Relaxed surfaces of In23Se28 (Cm)

Miller indices refer to the conventional cell with roughly a = 19.2 Å, b = 8.2 Å, c = 18.7 Å, beta = 108.8°. A slab's termination, or an adsorbate's site, needn't be the most stable one. Unless it was free, the lattice is the bulk crystal's, which may come from another functional.

A (001) slab (23 In and 28 Se atoms), relaxed in r2SCAN+rVV10 with the first 24 atoms held:
51
Lattice="8.0775 0 0 -4.0388 9.4373 0 0 0 30.5434" pbc="T T F"
Se 0 8.706 11.622
Se 4.039 8.677 11.565
In 0 3.871 11.73
In 4.039 3.865 11.749
Se 2.014 2.359 12.718
Se 6.063 2.359 12.718
In -2.026 8.243 13.83
In 2.026 8.243 13.83
Se 0 5.577 13.902
Se 4.039 5.567 13.905
In 2.016 4.645 15.38
In 6.061 4.645 15.38
Se 0 0.528 15.459
Se 4.039 0.512 15.466
In 2.023 2.066 16.433
In 6.054 2.066 16.433
Se -2.025 6.793 17.013
Se 2.025 6.793 17.013
In 0 8.534 17.839
In 4.039 8.545 17.822
Se 4.039 3.829 18.525
Se 0 3.852 18.525
Se 2.015 0.737 18.708
Se 6.063 0.737 18.708
Se 0 5.566 7.22
Se 4.039 5.567 7.219
Se -1.99 8.894 8.263
Se 1.99 8.894 8.263
In 2.015 4.327 8.471
In 6.063 4.327 8.471
In 4.039 7.442 9.14
In 0 7.382 9.23
Se 0 2.532 9.307
Se 4.039 2.554 9.322
In 2.02 0.757 10.583
In 6.058 0.757 10.583
Se -2.005 5.653 10.708
Se 2.005 5.653 10.708
In -2.042 5.468 19.466
In 2.042 5.468 19.466
Se 0 7.197 20.203
Se 4.039 7.262 20.262
In 4.039 2.493 20.892
In 0 2.738 20.918
Se 2.092 4.106 21.845
Se 5.985 4.106 21.845
In 0 0.157 21.896
In 0 9.249 21.95
In 4.039 6.43 23.089
Se -2.117 8.693 23.392
Se 2.117 8.693 23.392

A (001) slab (23 In and 28 Se atoms), relaxed in r2SCAN+rVV10 with the first 23 atoms held:
51
Lattice="8.0775 0 0 -4.0388 9.4373 0 0 0 30.5567" pbc="T T F"
Se 4.039 3.829 11.865
Se 0 3.852 11.865
Se 2.015 0.737 12.048
Se 6.063 0.737 12.048
In -2.028 5.464 12.807
In 2.028 5.464 12.807
Se 0 7.233 13.563
Se 4.039 7.245 13.588
In 0 2.57 14.202
In 4.039 2.56 14.235
Se 2.019 4.073 15.138
Se 6.058 4.073 15.138
In 0 9.37 15.234
In 4.039 9.427 15.258
In 4.039 5.862 16.679
Se -2.026 8.484 16.714
Se 2.026 8.484 16.714
Se 0 2.289 17.838
Se 4.039 2.31 17.854
In 2.02 0.808 18.778
In 6.058 0.808 18.778
Se -2.04 5.412 18.994
Se 2.04 5.412 18.994
Se 0 5.372 7.194
Se 4.039 5.36 7.191
In -2.024 7.813 7.42
In 2.024 7.813 7.42
Se 0 0.521 8.738
In 2.018 4.59 8.692
In 6.059 4.59 8.692
Se 4.039 0.513 8.75
In 2.022 2.016 9.747
In 6.055 2.016 9.747
Se -2.023 6.813 10.308
Se 2.023 6.813 10.308
In 0 8.542 11.174
In 4.039 8.554 11.15
Se 0 8.464 19.821
In 0 3.949 19.914
Se 4.039 8.447 19.858
In 4.039 3.945 20.016
Se 2.015 2.127 21.213
Se 6.063 2.127 21.213
In -2.05 6.696 21.381
In 2.05 6.696 21.381
In 4.039 0.346 22.051
In 0 0.358 22.08
Se 0 5.214 22.252
Se 4.039 5.21 22.36
Se -2.014 8.555 23.327
Se 2.014 8.555 23.327

A (201) slab (46 In and 56 Se atoms), relaxed in r2SCAN+rVV10 with the first 37 atoms held:
102
Lattice="8.0775 0 0 4.0388 23.2476 0 0 0 27.3292" pbc="T T F"
Se 2.04 10.556 11.246
Se 6.038 10.556 11.246
In 4.039 20.591 11.748
In 8.078 20.596 11.768
Se 8.078 2.25 12.169
Se 4.039 2.254 12.16
In 4.039 4.996 12.328
In 8.078 5.005 12.345
In 4.039 16.005 12.292
In 8.078 16.023 12.322
Se 6.063 18.85 12.392
Se 10.092 18.85 12.392
Se 6.058 14.323 12.819
Se 10.097 14.323 12.819
Se 4.039 7.654 12.882
Se 8.078 7.664 12.885
In 4.039 11.982 13.125
In 2.026 0.526 14.204
In 6.051 0.526 14.204
Se 2.019 4.825 14.384
Se 6.058 4.825 14.384
Se 4.039 21.416 14.385
Se 8.078 21.411 14.401
Se 4.039 16.925 14.818
Se 8.078 16.91 14.836
In 6.054 19.66 14.899
In 10.101 19.66 14.899
In 2.019 7.495 14.992
In 6.059 7.495 14.992
Se 2.026 10.208 15.056
Se 6.051 10.208 15.056
In 6.05 15.134 15.409
In 10.105 15.134 15.409
Se 4.039 1.925 16.037
Se 8.078 1.863 16.021
Se 4.039 13.364 16.216
Se 8.078 13.39 16.224
Se 8.078 3.512 6.749
Se 4.039 3.679 6.841
Se 2.02 11.495 7.448
Se 6.057 11.495 7.448
Se 4.039 22.851 7.387
Se 8.078 23.003 7.44
In 2 6.075 7.516
In 6.078 6.075 7.516
In 2.044 2.304 7.826
In 6.033 2.304 7.826
Se 6.056 16.403 7.991
Se 10.099 16.403 7.991
In 6.07 13.839 8.54
In 10.085 13.839 8.54
In 6.063 21.581 8.526
In 10.092 21.581 8.526
Se 4.039 8.134 8.872
Se 8.078 8.199 8.921
Se 4.039 19.677 9.149
Se 8.078 19.719 9.107
In 4.039 10.865 9.272
In 8.078 10.912 9.273
In 4.039 17.021 9.667
In 8.078 17.021 9.66
Se 4.039 13.533 10.124
Se 8.078 13.534 10.144
In 2.016 1.779 10.522
In 6.062 1.779 10.522
Se 2.014 5.282 10.53
Se 6.064 5.282 10.53
In 2.034 8.005 10.752
In 6.043 8.005 10.752
Se 6.06 22.388 11.078
Se 10.095 22.388 11.078
In 8.078 4.43 16.449
In 8.078 10.753 16.615
In 4.039 4.454 16.71
Se 8.078 7.171 16.735
In 4.039 10.74 16.707
Se 4.039 7.135 16.798
Se 6.056 22.249 17.108
Se 10.099 22.249 17.108
In 6.057 18.65 17.548
In 10.098 18.65 17.548
In 1.997 1.587 18.128
In 6.081 1.587 18.128
Se 6.014 16.018 18.089
Se 10.141 16.018 18.089
Se 1.926 4.29 18.398
Se 6.152 4.29 18.398
In 8.078 14.249 18.726
In 4.039 21.849 18.69
In 8.078 21.865 18.684
In 4.039 14.009 18.786
In 4.039 9.044 18.898
Se 4.039 19.31 19.22
Se 8.078 19.318 19.216
In 8.078 6.756 19.423
In 8.078 10.48 19.357
Se 4.039 0.932 19.867
Se 8.078 0.898 19.893
Se 6.176 12.823 19.895
Se 9.979 12.823 19.895
Se 1.83 8.634 20.275
Se 6.248 8.634 20.275

A (10-1) slab (46 In and 56 Se atoms), relaxed in r2SCAN+rVV10 with the first 45 atoms held:
102
Lattice="8.0775 0 0 0 21.5513 0 0 0 29.432" pbc="T T F"
Se 0 16.721 11.411
Se 4.039 16.706 11.402
In 0 13.977 11.674
In 4.039 13.957 11.675
In 4.039 0.137 11.888
In 0 0.156 11.882
Se 4.039 11.267 12.047
Se 0 11.253 12.071
Se 2.019 2.116 12.472
Se 6.058 2.116 12.472
In 0 7.947 12.796
In 0 4.086 13.195
In 4.039 4.169 13.156
In 2.023 16.853 13.227
In 6.054 16.853 13.227
Se 2.015 14.234 13.511
Se 6.063 14.234 13.511
Se 1.999 5.818 13.811
Se 6.078 5.818 13.811
Se 0 20.976 14.545
Se 4.039 20.968 14.539
In 2.016 19.233 14.674
In 6.061 19.233 14.674
In 0 11.209 14.818
In 4.039 11.194 14.758
Se 2.012 9.477 14.926
Se 6.065 9.477 14.926
Se 4.039 3.146 15.647
Se 0 3.118 15.705
Se 0 16.233 15.907
Se 4.039 16.219 15.888
In 2.016 4.937 16.308
In 6.062 4.937 16.308
In 0 13.592 16.265
In 4.039 13.559 16.277
In 2.026 1.068 16.645
In 6.051 1.068 16.645
Se 0 6.83 16.986
Se 4.039 6.836 16.976
Se 2.025 19.197 17.373
Se 6.053 19.197 17.373
In 2.02 8.864 17.569
In 6.058 8.864 17.569
In 2.028 16.434 17.762
In 6.05 16.434 17.762
Se 2.015 4.019 7.282
Se 6.063 4.019 7.282
Se 0 19.468 7.576
Se 4.039 18.989 7.699
In 0 5.611 7.875
In 4.039 5.592 7.861
Se 0 10.709 8.274
Se 4.039 10.664 8.276
In 2.117 20.363 8.76
In 5.96 20.363 8.76
In 0 8.201 8.882
In 4.039 8.163 8.881
In 2 16.639 9.112
In 6.078 16.639 9.112
Se 4.039 0.981 9.242
Se 0 1.218 9.336
Se 2.017 13.721 9.795
Se 6.06 13.721 9.795
In 1.949 3.03 9.884
In 6.129 3.03 9.884
In 2.019 11.015 10.105
In 6.058 11.015 10.105
Se 4.039 4.651 10.509
Se 0 4.84 10.594
Se 2.017 8.234 10.603
Se 6.061 8.234 10.603
Se 2.004 19.99 11.346
Se 6.073 19.99 11.346
Se 2.031 13.669 18.017
Se 6.047 13.669 18.017
Se 4.039 10.538 18.147
Se 0 10.532 18.161
Se 0 0.599 18.852
Se 4.039 0.655 18.878
Se 2.015 4.171 18.895
Se 6.062 4.171 18.895
In 0 19.284 19.348
In 4.039 19.367 19.324
In 0 5.942 19.585
In 4.039 5.964 19.568
Se 0 16.676 19.605
Se 4.039 16.712 19.63
Se 2.078 7.793 20.109
Se 5.999 7.793 20.109
In 4.039 13.692 20.344
In 2.004 0.713 20.635
In 6.074 0.713 20.635
In 4.039 9.971 20.693
In 0 10.696 20.732
Se 2.024 19.757 21.159
Se 6.053 19.757 21.159
In 2.019 3.329 21.542
In 6.059 3.329 21.542
Se 2.15 11.277 21.921
Se 5.928 11.277 21.921
Se 0 4.888 22.167
Se 4.039 4.86 22.178

A (20-3) slab (46 In and 56 Se atoms), relaxed in r2SCAN+rVV10 with the first 44 atoms held:
102
Lattice="8.0775 0 0 -4.0388 28.2025 0 0 0 25.9369" pbc="T T F"
Se -2.019 24.039 10.894
Se 2.019 24.039 10.894
In 2.023 4.994 11.228
In 6.054 4.994 11.228
Se 0 9.319 11.387
Se 4.039 9.31 11.384
Se 4.039 13.201 11.448
Se 0 13.189 11.511
In -2.016 15.103 11.603
In 2.016 15.103 11.603
Se 0 27.499 11.594
Se 4.039 27.492 11.621
Se 0 17.109 11.746
Se 4.039 17.112 11.735
In -2.02 19.225 11.76
In 2.02 19.225 11.76
Se 0 20.971 11.929
In 2.016 7.676 11.981
In 6.061 7.676 11.981
Se 4.039 20.978 11.954
Se 2.015 2.548 12.206
Se 6.063 2.548 12.206
In 2.026 11.467 12.968
In 6.051 11.467 12.968
In 4.039 24.503 13.209
Se 0 5.118 13.975
Se 4.039 5.1 13.961
In 0 28.159 14.225
Se -2.025 14.954 14.275
Se 2.025 14.954 14.275
In 4.039 28.189 14.279
In 0 16.737 14.435
In 4.039 16.754 14.425
Se -2.02 18.799 14.466
Se 2.02 18.799 14.466
Se 2.025 8.367 14.59
Se 6.053 8.367 14.59
In 4.039 20.892 14.631
In 0 20.961 14.572
Se -2.04 22.725 14.76
Se 2.04 22.725 14.76
Se -2.026 26.55 14.848
Se 2.026 26.55 14.848
In 4.039 2.642 15.051
In 6.042 3.825 7.469
In -0.081 16.717 7.556
Se 5.639 7.779 7.948
Se -1.065 11.596 7.918
Se 2.975 11.572 7.925
Se 1.593 7.764 7.985
Se 0.013 26.005 8.083
Se 4.026 26.027 8.076
Se 2.007 1.103 8.742
Se 6.054 1.103 8.732
In -0.426 9.083 8.752
In 3.612 9.076 8.752
In 4.905 12.967 8.921
Se 1.97 15.218 8.875
Se 5.834 15.363 8.921
In 0.866 12.909 8.991
Se -2.001 19.234 9.035
Se 2.019 19.222 9.017
In 0.018 20.971 8.986
In 4.038 20.973 9.025
In -0.004 23.745 9.254
In 4.044 23.77 9.263
Se -0.016 4.541 9.523
Se 4.042 4.523 9.53
In 2.022 26.784 9.829
In -2.018 26.852 9.768
In 4.017 1.836 10.43
In 0.011 1.875 10.41
In -0.013 2.682 15.003
Se -0.018 11.722 15.247
Se 4.037 11.721 15.24
In 2.02 5.686 15.833
In 6.046 5.695 15.837
In 0.001 8.899 16.423
In 4.041 8.901 16.434
Se 2.003 3.084 16.662
Se 6.057 3.093 16.671
In 2.012 12.078 16.899
In 6.047 12.057 16.951
In -2.037 14.861 17.112
In 2.033 14.856 17.135
Se 0.03 16.609 17.218
Se 4.004 16.639 17.199
In -1.103 23.035 17.24
In 1.885 19.067 17.272
Se -0.401 20.477 17.266
In 2.927 23.031 17.255
Se 4.018 20.656 17.431
In -2.452 26.858 17.448
In 1.596 26.852 17.447
Se -0.005 6.498 17.469
Se 4.027 6.497 17.473
Se 2.018 9.836 18.087
Se 6.06 9.794 18.101
Se -3.073 24.317 18.314
Se 0.962 24.289 18.333
Se -0.422 28.088 18.312
Se 3.613 28.101 18.318
